Relaxed point defects in PAs3Sb2In6 (P1)

Each is one defect in a periodic cell, named by the atoms that it adds and removes. Nearby atoms may have rearranged, and its site needn't be the most stable one. Unless it was free, the lattice is the bulk crystal's, which may come from another functional.

One As vacancy (As11In24P4Sb8, charge -2, atomic moments summing to 0.5 μB), relaxed in r2SCAN+rVV10:
47
Lattice="7.561 0.0012 -7.183 -7.5614 -0.0015 -7.1835 0.0021 13.095 -7.183" pbc="T T T"
In 0.684 11.751 -18.74
As -0.59 9.5 -18.03
In -0.692 5.348 -15.645
In -0.756 9.665 -15.37
In -4.276 11.965 -15.317
In 3.277 11.975 -15.298
In 3.094 7.718 -15.081
P 0.615 3.385 -14.408
As 0.501 7.514 -14.45
P -3.155 9.84 -14.396
P 4.367 9.846 -14.358
Sb 0.6 11.96 -14.382
Sb -3.21 5.449 -14.282
In 0.825 3.41 -11.837
In 0.45 7.624 -11.777
In -3.163 9.854 -11.809
In 4.503 9.876 -11.76
In -3.211 1.12 -11.727
In -3.097 5.32 -11.478
In 0.675 11.996 -11.546
In 5.101 5.557 -11.096
Sb -0.526 1.105 -10.801
As 3.288 3.42 -10.807
As -0.572 5.408 -10.799
Sb 3.105 7.644 -10.806
As -0.723 9.816 -10.795
As -4.342 11.999 -10.786
As 3.235 12 -10.797
As -4.443 3.221 -10.714
Sb -4.556 7.605 -10.74
In 2.984 3.224 -8.166
In -0.521 5.396 -8.164
In -0.812 9.689 -8.129
In -0.688 1.28 -7.973
In 6.909 1.295 -7.997
In -4.501 3.255 -8.047
In 3.047 7.804 -7.999
As -3.214 1.093 -7.165
As 4.362 1.125 -7.212
P 0.631 3.31 -7.176
As 0.539 7.619 -7.188
Sb 0.61 11.966 -7.207
Sb -3.063 5.435 -6.918
In 0.714 3.947 -4.573
In 0.323 6.954 -4.563
In -3.211 1.151 -4.488
Sb -0.532 1.399 -3.644

One As vacancy (As11In24P4Sb8, charge -4, atomic moments summing to 0.5 μB), relaxed in r2SCAN+rVV10:
47
Lattice="7.561 0.0012 -7.183 -7.5614 -0.0015 -7.1835 0.0021 13.095 -7.183" pbc="T T T"
In 0.651 11.82 -18.691
As -0.612 9.602 -17.999
In -0.434 5.322 -15.931
In -0.741 9.662 -15.333
In -4.259 11.979 -15.287
In 3.305 11.977 -15.29
In 3.074 7.762 -15.144
P 0.643 3.356 -14.353
Sb -3.015 5.454 -14.362
As 0.521 7.525 -14.41
P -3.152 9.839 -14.388
P 4.404 9.845 -14.357
Sb 0.622 11.97 -14.363
In 0.794 3.352 -11.804
In 0.507 7.624 -11.758
In -3.189 9.84 -11.792
In -3.299 1.118 -11.719
In 4.478 9.865 -11.743
In -3.117 5.314 -11.548
In 0.635 11.93 -11.522
In 5.143 5.447 -11.285
Sb -0.635 1.123 -10.76
As -4.529 3.234 -10.766
As 3.245 3.414 -10.794
As -0.582 5.402 -10.805
Sb -4.602 7.605 -10.795
Sb 3.159 7.576 -10.815
As -0.742 9.78 -10.784
As -4.355 12.006 -10.778
As 3.188 11.975 -10.775
In -0.511 5.418 -8.167
In -4.517 3.234 -8.098
In 3.012 3.285 -8.141
In -0.762 9.668 -8.124
In 6.934 1.3 -7.98
In 3.087 7.757 -8.004
In -0.644 1.315 -7.935
As 4.372 1.14 -7.206
As 0.581 7.625 -7.152
Sb 0.623 11.967 -7.173
As -3.183 1.11 -7.145
P 0.655 3.349 -7.131
Sb -3.117 5.446 -7.036
In 0.527 4.006 -4.455
In 0.157 7.008 -4.463
In -3.213 1.161 -4.449
Sb -0.521 1.328 -3.631

One P vacancy (As12In24P3Sb8, charge +1), relaxed in r2SCAN+rVV10:
47
Lattice="7.561 0.0012 -7.183 -7.5614 -0.0015 -7.1835 0.0021 13.095 -7.183" pbc="T T T"
In 0.696 11.912 -18.725
As -0.656 9.786 -17.967
In -0.486 5.391 -15.381
In -0.743 9.745 -15.329
In -4.221 11.991 -15.318
In 3.315 11.981 -15.299
In 3.123 7.8 -15.127
P 0.651 3.319 -14.411
As 0.563 7.63 -14.362
P -3.117 9.882 -14.353
P 4.439 9.867 -14.37
Sb -6.908 12.021 -14.375
Sb 0.659 12.027 -14.35
Sb -3.123 5.455 -14.331
In 0.689 3.37 -11.853
In -3.08 9.9 -11.783
In 4.48 9.923 -11.808
In -3.246 1.091 -11.723
In -7.043 7.62 -11.723
In 0.51 7.589 -11.684
In -3.053 5.318 -11.502
In 4.423 5.312 -11.541
In 0.711 11.857 -11.549
As -4.531 3.234 -10.885
Sb 3.157 7.687 -10.767
As -0.659 9.766 -10.759
As -4.351 11.97 -10.769
As 3.222 11.996 -10.772
Sb -0.617 1.172 -10.714
As 3.051 3.231 -10.696
As -0.547 5.38 -10.682
Sb -4.409 7.664 -10.749
In -4.558 3.187 -8.198
In -0.726 9.679 -8.108
In 6.879 1.308 -8.037
In 2.822 3.26 -8.01
In -0.307 5.167 -7.987
In 3.141 7.824 -7.955
In -0.609 1.386 -7.872
As -3.184 1.161 -7.18
As 4.338 1.151 -7.201
Sb -3.084 5.369 -7.188
As 0.63 7.581 -7.179
In 0.652 3.368 -4.92
In -3.319 1.091 -4.516
Sb -0.632 1.152 -3.691
As -0.588 5.388 -3.688

One P vacancy (As12In24P3Sb8, charge -1), relaxed in r2SCAN+rVV10:
47
Lattice="7.561 0.0012 -7.183 -7.5614 -0.0015 -7.1835 0.0021 13.095 -7.183" pbc="T T T"
In 0.695 11.957 -18.739
As -0.659 9.829 -17.945
In -0.616 5.368 -15.297
In -0.753 9.719 -15.285
In -4.131 12.033 -15.296
In 3.371 11.954 -15.29
In 3.034 7.801 -15.125
P 0.681 3.331 -14.403
P -3.133 9.845 -14.353
P 4.446 9.821 -14.368
Sb -6.826 12.019 -14.397
Sb 0.699 11.966 -14.377
As 0.49 7.596 -14.297
In 0.712 3.373 -11.831
In -3.118 9.922 -11.775
In 4.47 9.925 -11.795
In -3.297 1.133 -11.727
In -7.069 7.652 -11.705
In 4.398 5.346 -11.57
In 0.442 7.557 -11.595
In 0.702 11.923 -11.563
In -3.047 5.254 -11.484
As -4.678 3.251 -10.938
As 3.115 3.211 -10.758
As 6.909 5.476 -10.764
Sb -4.416 7.649 -10.756
As -0.679 9.813 -10.765
As -4.337 12.043 -10.788
As 3.216 12.006 -10.769
Sb -0.654 1.191 -10.732
Sb 3.116 7.699 -10.735
As -0.555 5.328 -10.534
In -4.516 3.134 -8.228
In 6.965 1.3 -8.066
In 2.672 2.851 -8.101
In -0.715 9.72 -8.113
In -0.068 1.546 -7.939
In 3.131 7.736 -7.905
In -0.409 5.163 -7.685
As -2.884 1.193 -7.315
As 4.483 1.065 -7.197
Sb 4.266 5.233 -7.157
Sb -3.204 5.42 -7.215
As 0.586 7.624 -7.168
In 0.479 3.594 -5.133
In -3.251 1.122 -4.664
Sb -0.586 1.27 -3.745

One P vacancy (As12In24P3Sb8, charge -3), relaxed in r2SCAN+rVV10:
47
Lattice="7.561 0.0012 -7.183 -7.5614 -0.0015 -7.1835 0.0021 13.095 -7.183" pbc="T T T"
In 0.756 11.895 -18.794
As -0.643 9.798 -17.97
In -0.61 5.429 -15.286
In -0.75 9.813 -15.286
In -4.181 12.036 -15.301
In 3.3 11.981 -15.274
In 3.044 7.806 -15.148
P 0.666 3.357 -14.385
P -3.162 9.838 -14.376
P 4.426 9.846 -14.386
Sb 0.599 12.165 -14.427
As 0.503 7.681 -14.343
In 0.71 3.371 -11.827
In -3.095 9.896 -11.791
In 4.475 9.919 -11.804
In -3.26 1.112 -11.748
In -7.118 7.566 -11.725
In 0.494 7.585 -11.673
In 0.663 11.977 -11.592
In -3.023 5.238 -11.543
In 4.444 5.291 -11.474
Sb -0.623 1.102 -10.826
Sb -4.428 7.624 -10.79
As -0.651 9.809 -10.781
As -4.293 12.019 -10.78
As 3.202 11.998 -10.794
As -4.496 3.217 -10.729
Sb 3.145 7.686 -10.719
As 3.074 3.202 -10.639
As -0.551 5.392 -10.63
In 6.951 1.313 -8.065
In -0.332 1.824 -8.077
In -4.473 3.18 -8.079
In -0.715 9.633 -8.114
In 2.517 2.875 -7.878
In 3.06 7.719 -7.876
In -0.494 4.865 -7.836
As -2.974 1.15 -7.222
As 4.443 1.092 -7.219
Sb 4.258 5.228 -7.196
As 0.49 7.44 -7.213
Sb 0.696 11.975 -7.248
Sb -3.193 5.484 -7.112
In 0.885 3.646 -5.207
In -3.19 1.157 -4.551
Sb -0.491 1.372 -3.733
As -0.583 5.361 -3.551

One P vacancy (As12In24P3Sb8, charge -2, atomic moments summing to 0.5 μB), loosely relaxed in r2SCAN+rVV10:
47
Lattice="7.561 0.0012 -7.183 -7.5614 -0.0015 -7.1835 0.0021 13.095 -7.183" pbc="T T T"
In 0.741 11.922 -18.755
As -0.643 9.806 -17.968
In -0.593 5.4 -15.323
In -0.759 9.803 -15.293
In -4.174 12.035 -15.291
In 3.314 11.976 -15.279
In 3.023 7.816 -15.144
P 0.666 3.346 -14.39
As 0.477 7.66 -14.352
P -3.159 9.841 -14.376
P 4.424 9.841 -14.385
Sb -6.857 11.982 -14.409
Sb 0.615 12.146 -14.422
In 0.717 3.384 -11.822
In -3.088 9.902 -11.795
In 4.479 9.925 -11.806
In -3.24 1.104 -11.725
In -7.092 7.595 -11.731
In 0.492 7.581 -11.67
In 0.69 11.94 -11.6
In -3.024 5.266 -11.546
In 4.436 5.292 -11.502
Sb -0.608 1.153 -10.755
As -4.52 3.231 -10.807
Sb -4.419 7.639 -10.786
As -0.648 9.804 -10.779
As -4.299 12.016 -10.781
As 3.213 12.001 -10.778
Sb 3.151 7.685 -10.739
As 3.079 3.209 -10.641
As -0.556 5.389 -10.628
In 6.963 1.299 -8.05
In -4.502 3.179 -8.129
In -0.721 9.646 -8.114
In -0.301 1.813 -7.966
In 2.595 2.872 -7.884
In 3.07 7.727 -7.901
In -0.518 4.954 -7.832
As 4.479 1.065 -7.195
As -2.976 1.182 -7.239
Sb 4.283 5.251 -7.2
As 0.511 7.474 -7.207
Sb -3.235 5.474 -7.145
In 0.774 3.52 -5.155
In -3.233 1.151 -4.568
Sb -0.536 1.297 -3.724
As -0.575 5.369 -3.614

One P vacancy (As12In24P3Sb8, charge -4, atomic moments summing to 0.5 μB), relaxed in r2SCAN+rVV10:
47
Lattice="7.561 0.0012 -7.183 -7.5614 -0.0015 -7.1835 0.0021 13.095 -7.183" pbc="T T T"
In 0.717 11.92 -18.75
As -0.646 9.783 -17.962
In -0.581 5.445 -15.293
In -0.738 9.786 -15.278
In -4.241 12.01 -15.295
In 3.31 12.009 -15.259
In 3.103 7.787 -15.131
P 0.659 3.355 -14.392
P -3.158 9.838 -14.378
P 4.437 9.869 -14.379
Sb 0.601 12.13 -14.436
As 0.556 7.672 -14.348
In 0.705 3.358 -11.83
In -3.099 9.892 -11.79
In 4.469 9.909 -11.792
In -3.236 1.12 -11.743
In -7.106 7.56 -11.733
In 0.49 7.57 -11.688
In -3.047 5.231 -11.567
In 0.666 11.953 -11.607
In 4.478 5.286 -11.545
Sb -4.425 7.622 -10.784
As -0.649 9.796 -10.779
As -4.314 12.006 -10.769
As 3.201 11.998 -10.793
Sb -0.63 1.125 -10.717
As -4.516 3.21 -10.734
As 3.101 3.209 -10.699
As -0.572 5.394 -10.675
Sb 3.147 7.66 -10.731
In -4.472 3.196 -8.08
In -0.712 9.681 -8.103
In 6.889 1.32 -8.045
In -0.377 1.813 -7.876
In 2.439 3.02 -7.943
In -0.273 4.863 -7.889
In 3.067 7.727 -7.875
As -3.048 1.109 -7.231
As 4.371 1.173 -7.222
Sb 4.292 5.255 -7.213
Sb -3.06 5.47 -7.181
As 0.498 7.495 -7.218
Sb 0.644 12.007 -7.21
In 0.836 3.546 -5.225
In -3.212 1.128 -4.576
Sb -0.526 1.312 -3.694
As -0.561 5.346 -3.564

One interstitial In atom (As12In25P4Sb8, charge +3), loosely relaxed in r2SCAN+rVV10:
49
Lattice="7.561 0.0012 -7.183 -7.5614 -0.0015 -7.1835 0.0021 13.095 -7.183" pbc="T T T"
In 0.77 11.746 -18.715
As -0.703 9.762 -17.946
In 3.378 11.927 -15.354
In -0.447 5.502 -15.339
In -0.715 9.715 -15.316
In -4.234 11.953 -15.275
In 3.18 7.775 -15.148
P 0.54 3.363 -14.358
As 0.649 7.657 -14.353
P 4.461 9.835 -14.368
P -3.074 9.866 -14.379
Sb 0.748 11.899 -14.345
Sb -6.897 12.078 -14.324
In 0.763 3.409 -11.823
In -3.052 9.881 -11.823
In 4.455 9.903 -11.818
In -3.142 5.425 -11.682
In -7.031 7.653 -11.719
In 0.561 7.692 -11.722
In 4.544 5.234 -11.535
In 0.708 11.864 -11.533
Sb -0.619 1.139 -10.82
As -4.411 3.209 -10.779
As 3.14 3.19 -10.772
Sb 3.196 7.6 -10.822
Sb -4.419 7.702 -10.756
As -4.301 11.959 -10.795
As -0.578 5.433 -10.736
As -0.661 9.79 -10.745
As 3.194 11.933 -10.736
In -1.954 3.378 -9.401
In -4.712 3.095 -8.064
In 3.069 3.155 -8.133
In -0.731 9.833 -8.101
In 6.866 1.296 -7.981
In -0.265 5.619 -8.016
In 3.213 7.832 -8.002
In -0.537 1.166 -7.807
Sb 4.456 5.429 -7.266
As -3.153 1.101 -7.208
As 4.37 1.067 -7.218
P 0.693 3.353 -7.201
Sb -3.055 5.348 -7.204
As 0.713 7.834 -7.161
In 4.25 0.979 -4.599
In -3.244 1.06 -4.559
In 0.657 3.36 -4.639
Sb -0.61 1.116 -3.593
As -0.522 5.455 -3.608

One interstitial In atom (As12In25P4Sb8, charge -1), relaxed in r2SCAN+rVV10:
49
Lattice="7.561 0.0012 -7.183 -7.5614 -0.0015 -7.1835 0.0021 13.095 -7.183" pbc="T T T"
In 0.725 11.938 -18.734
As -0.641 9.839 -17.975
In -0.42 5.394 -15.313
In -0.79 9.786 -15.346
In 3.301 11.901 -15.342
In -4.232 12.058 -15.293
In 3.117 7.809 -15.153
P 0.585 3.172 -14.514
As 0.531 7.717 -14.456
P 4.494 9.828 -14.426
Sb -6.876 11.97 -14.362
Sb 0.673 11.979 -14.379
P -3.07 10.034 -14.265
Sb 3.197 5.421 -13.686
In 0.878 3.604 -12.005
In 4.516 9.906 -11.857
In 0.576 7.524 -11.818
In -3.029 5.33 -11.699
In -6.98 7.691 -11.723
In -2.972 9.94 -11.7
In -3.102 1.045 -11.604
In 0.787 11.833 -11.57
In 4.613 5.3 -11.28
Sb -0.44 1.277 -10.807
As -4.36 3.235 -10.825
Sb -4.333 7.656 -10.776
As -0.532 9.725 -10.771
As -4.31 12.005 -10.792
As -0.591 5.417 -10.724
Sb 3.199 7.73 -10.666
As 3.289 11.971 -10.75
As 3.164 3.161 -10.635
In 1.614 5.463 -9.016
In -4.529 3.207 -8.194
In -0.641 9.686 -8.124
In 6.836 1.15 -8.042
In -0.557 1.308 -7.992
In 3.095 2.948 -7.934
In -1.429 5.386 -7.786
In 3.136 8.021 -7.806
Sb 4.433 5.443 -7.289
As -3.117 1.18 -7.246
P 0.639 3.414 -7.185
As 0.553 7.53 -7.175
As 4.426 0.9 -7.064
In -3.23 1.099 -4.603
In 0.761 3.299 -4.639
Sb -0.605 1.053 -3.649
As -0.406 5.434 -3.599

One interstitial In atom (As12In25P4Sb8, charge -3), loosely relaxed in r2SCAN+rVV10:
49
Lattice="7.561 0.0012 -7.183 -7.5614 -0.0015 -7.1835 0.0021 13.095 -7.183" pbc="T T T"
In 0.727 11.907 -18.912
As -0.604 9.775 -17.99
As 3.213 11.984 -17.87
In -0.521 5.569 -15.477
In -3.531 12.41 -15.385
In -0.76 9.734 -15.319
In 3.113 7.839 -15.164
In 3.186 11.851 -15.18
P 0.495 3.457 -14.585
Sb -6.67 11.927 -14.553
As 0.612 7.678 -14.382
P -3.175 9.959 -14.441
Sb 0.419 12.141 -14.439
P 4.447 9.812 -14.332
Sb -2.959 5.821 -14.148
In 0.938 2.917 -12.099
In -3.142 9.939 -11.88
In -7.039 7.63 -11.831
In 4.504 9.961 -11.773
In 4.476 5.356 -11.686
In 0.495 7.473 -11.721
In 0.687 11.698 -11.687
In -2.935 5.318 -11.341
Sb -0.75 1.046 -10.75
As -4.384 3.188 -10.755
As -0.367 5.158 -10.838
Sb -4.418 7.669 -10.789
Sb 3.169 7.692 -10.81
As -0.739 9.635 -10.85
As 3.15 11.992 -10.802
As 3.195 3.356 -10.574
In 1.621 1.285 -9.043
In -0.339 5.375 -8.192
In -0.781 9.848 -8.196
In -4.568 3.165 -8.067
In 6.958 1.19 -7.982
In 3.055 7.939 -8.007
In 3.316 3.614 -7.89
In -1.634 1.622 -7.725
As 4.357 1.163 -7.322
Sb -3.076 5.449 -7.314
As 0.539 7.692 -7.28
P 0.83 3.32 -7.22
As -4.78 1.138 -6.387
In 4.244 1.023 -4.714
In 0.773 3.358 -4.666
In -3.159 1.164 -4.354
As -0.573 5.452 -3.723
Sb -0.493 1.053 -3.632

One interstitial Sb atom (As12In24P4Sb9, charge +1), loosely relaxed in r2SCAN+rVV10:
49
Lattice="7.561 0.0012 -7.183 -7.5614 -0.0015 -7.1835 0.0021 13.095 -7.183" pbc="T T T"
In 0.737 11.694 -18.186
As -0.787 9.644 -17.864
In -0.503 5.645 -15.376
In -4.138 11.934 -15.351
In 3.157 7.856 -15.165
In -0.682 9.671 -15.222
In 3.386 12.032 -15.207
P 0.606 3.575 -14.464
P -3.041 9.842 -14.365
Sb 0.676 11.996 -14.4
As 0.687 7.696 -14.289
P 4.441 9.89 -14.333
Sb -6.351 10.85 -13.837
Sb 1.142 0.503 -13.381
In 0.688 3.57 -11.9
In -3.157 9.908 -11.81
In 4.399 9.929 -11.789
In -3.34 1.112 -11.728
In 0.489 7.654 -11.66
In -3.135 5.367 -11.618
In 4.455 5.369 -11.557
In 0.635 11.9 -11.574
Sb -0.643 1.183 -10.919
As -4.481 3.278 -10.803
As 3.068 3.281 -10.808
As -0.66 5.484 -10.76
Sb -4.476 7.686 -10.779
As -0.719 9.814 -10.792
As 3.142 12.01 -10.784
Sb 3.12 7.695 -10.737
As -4.249 12.009 -10.651
In -4.57 3.321 -8.173
In 2.995 3.258 -8.165
In -0.808 9.713 -8.175
In -0.504 5.34 -8.133
In -0.642 1.25 -8.015
In 6.795 1.497 -7.985
In 3.097 7.85 -7.938
As -3.218 1.167 -7.283
As 0.54 7.569 -7.273
As 4.329 1.212 -7.162
P 0.634 3.277 -7.195
Sb -3.126 5.486 -7.172
Sb 4.427 5.49 -7.226
In -3.348 1.123 -4.603
In 0.643 3.347 -4.61
In 0.486 7.61 -4.64
Sb -0.701 1.124 -3.573
As -0.598 5.456 -3.634

One interstitial Sb atom (As12In24P4Sb9, charge +3), relaxed in r2SCAN+rVV10:
49
Lattice="7.561 0.0012 -7.183 -7.5614 -0.0015 -7.1835 0.0021 13.095 -7.183" pbc="T T T"
In 0.697 11.763 -18.736
As -0.69 9.687 -17.938
In -0.54 5.452 -15.305
In -0.76 9.788 -15.304
In -4.259 11.999 -15.326
In 3.321 11.994 -15.329
In 3.15 7.917 -15.196
P -3.153 9.87 -14.434
P 4.436 9.922 -14.351
P 0.696 3.381 -14.29
As 0.634 7.645 -14.293
Sb -6.889 12.027 -14.337
Sb 0.69 11.979 -14.339
Sb 1.884 5.471 -12.702
In -3.188 9.95 -11.881
In -7.005 7.629 -11.767
In 4.457 9.928 -11.811
In 0.477 2.925 -11.686
In -3.069 5.326 -11.593
In 4.801 5.289 -11.559
In 0.348 7.922 -11.58
In 0.674 11.925 -11.544
As 3.067 3.301 -10.884
As -0.494 5.405 -10.861
As -4.39 3.213 -10.794
Sb 3.154 7.615 -10.822
Sb -4.385 7.677 -10.795
As -4.391 12.007 -10.771
As 3.155 11.96 -10.77
As -0.838 9.99 -10.691
Sb -0.847 0.814 -10.645
In -4.492 3.122 -8.167
In 3.038 3.219 -8.202
In -0.346 5.432 -8.188
In -0.757 9.807 -8.064
In 6.904 1.278 -7.977
In 3.089 7.809 -7.974
In -0.664 1.243 -7.879
As 4.372 1.14 -7.259
Sb -3.108 5.459 -7.264
As -3.18 1.087 -7.17
P 0.673 3.306 -7.235
Sb 4.397 5.454 -7.204
As 0.57 7.689 -7.223
In 0.783 3.311 -4.678
In 4.179 1.031 -4.64
In -3.297 1.077 -4.555
Sb -0.654 1.184 -3.595
As -0.342 5.409 -3.559

One interstitial Sb atom (As12In24P4Sb9, charge -1), relaxed in r2SCAN+rVV10:
49
Lattice="7.561 0.0012 -7.183 -7.5614 -0.0015 -7.1835 0.0021 13.095 -7.183" pbc="T T T"
In 0.736 11.826 -18.753
As -0.616 9.744 -17.913
In -0.266 5.426 -15.405
In -0.671 9.692 -15.267
In 3.284 12.021 -15.312
In -4.272 12.053 -15.339
In 3.351 7.914 -15.079
As 0.852 7.686 -14.386
P -3.109 9.99 -14.442
Sb -6.893 12.01 -14.371
Sb 0.647 11.987 -14.356
P 0.721 3.337 -14.335
P 4.486 10.023 -14.294
Sb -2.128 6.628 -13.813
In -3.055 9.869 -11.886
In 0.734 3.377 -11.769
In -6.98 7.626 -11.756
In 0.504 7.583 -11.753
In -3.236 1.063 -11.742
In 4.525 9.895 -11.731
In 4.548 5.311 -11.578
In 0.713 11.874 -11.557
In -3.001 5.315 -11.346
Sb -0.594 1.086 -10.816
As 3.186 3.193 -10.818
Sb 3.181 7.623 -10.767
As -0.65 9.773 -10.807
As -4.32 11.929 -10.77
As 3.225 11.985 -10.79
As -4.379 3.177 -10.673
Sb -4.371 7.704 -10.683
As -0.448 5.407 -10.615
In 2.999 3.051 -8.212
In -0.794 9.839 -8.162
In -0.814 1.128 -8.028
In -4.452 3.237 -8.029
In -0.184 5.379 -7.985
In 3.127 7.894 -7.995
In 6.954 1.3 -7.926
As 4.419 1.106 -7.198
P 0.59 3.03 -7.209
Sb -2.951 5.484 -7.201
As 0.55 7.827 -7.215
As -3.243 1.1 -7.119
Sb 2.852 5.283 -6.671
In 0.82 3.319 -4.681
In -3.191 1.005 -4.493
As -0.483 5.393 -3.658
Sb -0.562 1.131 -3.542

One interstitial Sb atom (As12In24P4Sb9, charge -3), loosely relaxed in r2SCAN+rVV10:
49
Lattice="7.561 0.0012 -7.183 -7.5614 -0.0015 -7.1835 0.0021 13.095 -7.183" pbc="T T T"
In 0.707 11.824 -18.764
As -0.639 9.624 -18.098
Sb -1.67 12.992 -17.455
In -0.714 9.798 -15.465
In -4.296 11.976 -15.382
In 3.278 11.995 -15.423
In -0.455 5.449 -15.285
In 3.147 7.878 -15.167
P 0.697 3.308 -14.513
P -3.077 9.885 -14.458
As 0.613 7.691 -14.403
P 4.424 9.927 -14.35
Sb -6.96 12.095 -14.365
Sb -3.106 5.438 -14.3
Sb 0.679 11.928 -14.287
In -2.443 1.864 -12.086
In 0.09 3.143 -12.026
In -2.922 9.87 -11.908
In -6.952 7.517 -11.786
In 0.643 7.545 -11.753
In 4.392 10.024 -11.761
In 4.726 5.387 -11.589
In -3.064 5.377 -11.464
In 0.671 11.714 -11.48
As 3.022 3.595 -10.927
As -4.234 11.849 -10.893
As -4.35 3.201 -10.771
As -0.506 5.416 -10.795
Sb -4.361 7.744 -10.797
Sb 3.269 7.658 -10.805
As 3.147 12.138 -10.825
As -0.627 9.603 -10.705
Sb 1.064 1.264 -10.228
In 3.046 3.252 -8.306
In 6.855 1.338 -8.19
In -0.411 5.437 -8.164
In -4.446 3.201 -8.135
In 3.212 7.806 -8.004
In -0.739 9.768 -8.045
In -0.685 1.241 -7.825
As 4.351 1.145 -7.351
P 0.696 3.351 -7.168
Sb -3.064 5.51 -7.218
As 0.675 7.661 -7.238
As -3.26 1.096 -7.077
In 0.812 3.27 -4.61
In -3.497 1.229 -4.437
Sb -0.699 1.037 -3.782
As -0.382 5.367 -3.562

One interstitial Sb atom (As12In24P4Sb9, charge +2, atomic moments summing to 0.5 μB), loosely relaxed in r2SCAN+rVV10:
49
Lattice="7.561 0.0012 -7.183 -7.5614 -0.0015 -7.1835 0.0021 13.095 -7.183" pbc="T T T"
In 0.691 11.833 -18.756
As -0.703 9.751 -18.018
In -0.8 9.831 -15.395
In -0.536 5.491 -15.281
In -4.282 11.999 -15.312
In 3.27 11.99 -15.326
In 3.096 7.892 -15.218
As 0.546 7.768 -14.385
P -3.165 9.879 -14.441
P 4.398 9.901 -14.391
Sb 0.634 12.014 -14.356
Sb -6.918 12.054 -14.355
P 0.685 3.385 -14.301
Sb 1.971 5.511 -12.834
In -3.168 9.894 -11.885
In 4.444 9.898 -11.858
In -7.027 7.645 -11.762
In -3.326 0.992 -11.749
In 0.611 3.032 -11.665
In 0.37 7.893 -11.684
In -3.049 5.286 -11.575
In 0.698 11.909 -11.565
In 4.702 5.172 -11.493
As -0.488 5.428 -10.866
As -4.396 3.185 -10.786
Sb -4.394 7.626 -10.815
Sb 3.151 7.601 -10.838
As -4.39 11.934 -10.774
As 3.175 11.921 -10.759
As 3.128 3.151 -10.728
As -0.804 9.951 -10.721
Sb -0.77 0.927 -10.628
In -4.494 3.131 -8.156
In -0.302 5.469 -8.215
In 3.059 3.137 -8.086
In -0.781 9.823 -8.09
In 6.89 1.306 -7.99
In 3.091 7.808 -7.98
In -0.685 1.304 -7.848
Sb -3.072 5.458 -7.261
As 4.395 1.074 -7.179
P 0.668 3.352 -7.193
Sb 4.39 5.44 -7.187
As 0.567 7.724 -7.223
As -3.201 1.086 -7.134
In 0.761 3.359 -4.637
In -3.266 1.003 -4.497
Sb -0.615 1.165 -3.601
As -0.413 5.439 -3.551

One interstitial Sb atom (As12In24P4Sb9, charge -2, atomic moments summing to 0.5 μB), loosely relaxed in r2SCAN+rVV10:
49
Lattice="7.561 0.0012 -7.183 -7.5614 -0.0015 -7.1835 0.0021 13.095 -7.183" pbc="T T T"
In 0.727 11.755 -18.807
As -0.679 9.637 -18.088
Sb -1.608 12.976 -17.367
In -0.723 9.784 -15.45
In -4.305 11.964 -15.425
In 3.272 12.001 -15.385
In -0.437 5.441 -15.294
In 3.136 7.87 -15.172
P 0.718 3.301 -14.517
P -3.094 9.893 -14.474
As 0.609 7.689 -14.407
P 4.414 9.918 -14.36
Sb -3.09 5.454 -14.321
Sb 0.685 11.887 -14.244
In -2.423 1.825 -12.064
In 0.122 3.103 -12.022
In -2.969 9.924 -11.923
In -6.97 7.527 -11.789
In 0.605 7.552 -11.757
In 4.355 10.031 -11.776
In 4.676 5.381 -11.589
In -3.066 5.409 -11.477
In 0.693 11.661 -11.443
As 2.997 3.52 -10.957
As -4.267 11.928 -10.863
As 3.172 12.204 -10.871
As -4.319 3.213 -10.789
As -0.511 5.395 -10.815
Sb 3.232 7.678 -10.806
Sb -4.378 7.773 -10.802
As -0.682 9.596 -10.697
Sb 1.012 1.193 -10.141
In 3.082 3.261 -8.312
In 6.866 1.354 -8.207
In -4.429 3.23 -8.16
In -0.426 5.447 -8.185
In 3.194 7.807 -8.007
In -0.751 9.753 -8.041
In -0.653 1.242 -7.641
As 4.372 1.15 -7.352
P 0.722 3.38 -7.182
Sb -3.06 5.516 -7.221
As 0.663 7.658 -7.236
Sb 0.599 12.091 -7.219
As -3.26 1.097 -7.131
In 0.836 3.308 -4.621
In -3.389 1.238 -4.474
Sb -0.635 1.039 -3.789
As -0.418 5.373 -3.575

One interstitial As atom (As13In24P4Sb8, charge +1), loosely relaxed in r2SCAN+rVV10:
49
Lattice="7.561 0.0012 -7.183 -7.5614 -0.0015 -7.1835 0.0021 13.095 -7.183" pbc="T T T"
In 0.663 11.967 -18.788
As -0.689 9.861 -18.003
In -0.795 9.674 -15.378
In -4.486 11.757 -15.37
In 3.275 11.886 -15.35
In -0.525 5.493 -15.157
In 3.052 7.736 -15.163
P 0.641 3.358 -14.369
P -3.158 9.8 -14.409
P 4.332 9.783 -14.376
Sb 0.642 11.848 -14.402
As 0.569 7.69 -14.315
In -3.108 9.806 -11.858
In -3.224 0.945 -11.79
In 0.694 3.387 -11.789
In 4.444 9.814 -11.82
In -7.067 7.718 -11.734
In 0.549 7.699 -11.682
In 4.493 5.225 -11.558
In 0.698 11.847 -11.627
In -3.015 5.283 -11.518
As 3.119 3.13 -10.787
Sb -4.431 7.59 -10.776
As -0.717 9.816 -10.772
As -4.396 11.836 -10.793
As 3.187 11.9 -10.821
Sb -0.648 1.178 -10.711
As -0.517 5.483 -10.75
Sb 3.174 7.583 -10.74
As -4.203 3.113 -10.621
As 6.913 5.631 -10.608
In 6.882 1.391 -8.089
In 3.037 3.095 -8.144
In -0.465 5.629 -8.112
In -0.882 9.773 -8.142
In -4.488 3.093 -7.985
In -0.978 0.867 -7.941
In 3.11 7.746 -7.947
As 4.386 1.022 -7.267
Sb 0.463 12.037 -7.261
Sb -3.118 5.408 -7.162
As 0.581 7.826 -7.181
As -3.484 0.818 -7.148
Sb 4.392 5.37 -7.133
P 1.001 3.941 -6.826
As -0.907 2.785 -6.158
In -3.299 0.914 -4.509
In 1.069 3.902 -4.255
Sb -0.534 1.237 -3.839
